Relaxed surfaces of SmRu2Al2B (P4/mmm)

Miller indices refer to the conventional cell with roughly a = 4.2 Å, c = 5.5 Å. A slab's termination, or an adsorbate's site, needn't be the most stable one. Unless it was free, the lattice is the bulk crystal's, which may come from another functional.

A (001) slab (4 Al, 2 B, 4 Ru and 2 Sm atoms), relaxed in RPBE with the first 7 atoms held:
12
Lattice="4.226 0 0 0 4.226 0 0 0 25.2696" pbc="T T F"
Sm 0 0 6.719
Al 2.113 2.113 7.733
B 0 0 9.268
Ru 2.113 0 9.268
Ru 0 2.113 9.268
Al 2.113 2.113 10.713
Sm 0 0 12.056
Al 2.113 2.113 13.356
Ru 2.113 0 14.765
Ru 0 2.113 14.765
B 0 0 14.98
Al 2.113 2.113 16.14

A (001) slab (4 Al, 2 B, 4 Ru and 2 Sm atoms), relaxed in RPBE with the first 7 atoms held:
12
Lattice="4.226 0 0 0 4.226 0 0 0 25.2696" pbc="T T F"
Al 2.113 2.113 6.594
B 0 0 7.766
Ru 2.113 0 7.974
Ru 0 2.113 7.974
Al 2.113 2.113 9.37
Sm 0 0 10.713
Al 2.113 2.113 12.056
B 0 0 13.41
Ru 2.113 0 13.546
Ru 0 2.113 13.546
Al 2.113 2.113 15.062
Sm 0 0 16.024

A (001) slab with N added as an adsorbate (8 Al, 4 B, 1 N, 8 Ru and 4 Sm atoms), relaxed in RPBE with the first 14 atoms held:
25
Lattice="4.226 4.226 0 -4.226 4.226 0 0 0 25.2696" pbc="T T F"
Al -2.113 2.113 6.594
Al 2.113 2.113 6.594
B 0 0 7.766
B 0 4.226 7.766
Ru 0 2.113 7.974
Ru -2.113 4.226 7.974
Ru 2.113 4.226 7.974
Ru 0 6.339 7.974
Al -2.113 2.113 9.37
Al 2.113 2.113 9.37
Sm 0 0 10.713
Sm 0 4.226 10.713
Al -2.113 2.113 12.056
Al 2.113 2.113 12.056
B 0.002 0.005 13.478
Ru 0.006 2.117 13.524
B -0.002 4.231 13.478
Ru 2.113 4.221 13.52
Ru -2.113 4.251 13.473
Ru -0.006 6.343 13.524
Al 2.113 2.159 15.044
Al 2.113 6.255 14.954
Sm -3.984 4.044 16.155
Sm -0.242 4.044 16.155
N -2.113 2.859 16.64

A (001) slab with N added as an adsorbate (8 Al, 4 B, 1 N, 8 Ru and 4 Sm atoms), relaxed in RPBE with the first 14 atoms held:
25
Lattice="4.226 4.226 0 -4.226 4.226 0 0 0 25.2696" pbc="T T F"
Al -2.113 2.113 6.594
Al 2.113 2.113 6.594
B 0 0 7.766
B 0 4.226 7.766
Ru 0 2.113 7.974
Ru -2.113 4.226 7.974
Ru 2.113 4.226 7.974
Ru 0 6.339 7.974
Al -2.113 2.113 9.37
Al 2.113 2.113 9.37
Sm 0 0 10.713
Sm 0 4.226 10.713
Al -2.113 2.113 12.056
Al 2.113 2.113 12.056
B 0.005 0.005 13.432
Ru 0.018 2.119 13.497
Ru -2.107 4.244 13.497
B 0.002 4.228 13.525
Ru 2.118 4.218 13.522
Ru -0.008 6.344 13.522
Al 2.142 2.142 15.045
Al 2.056 6.282 14.954
Sm 0.052 0.052 16.078
Sm -0.242 3.984 16.232
N -1.771 2.455 16.707
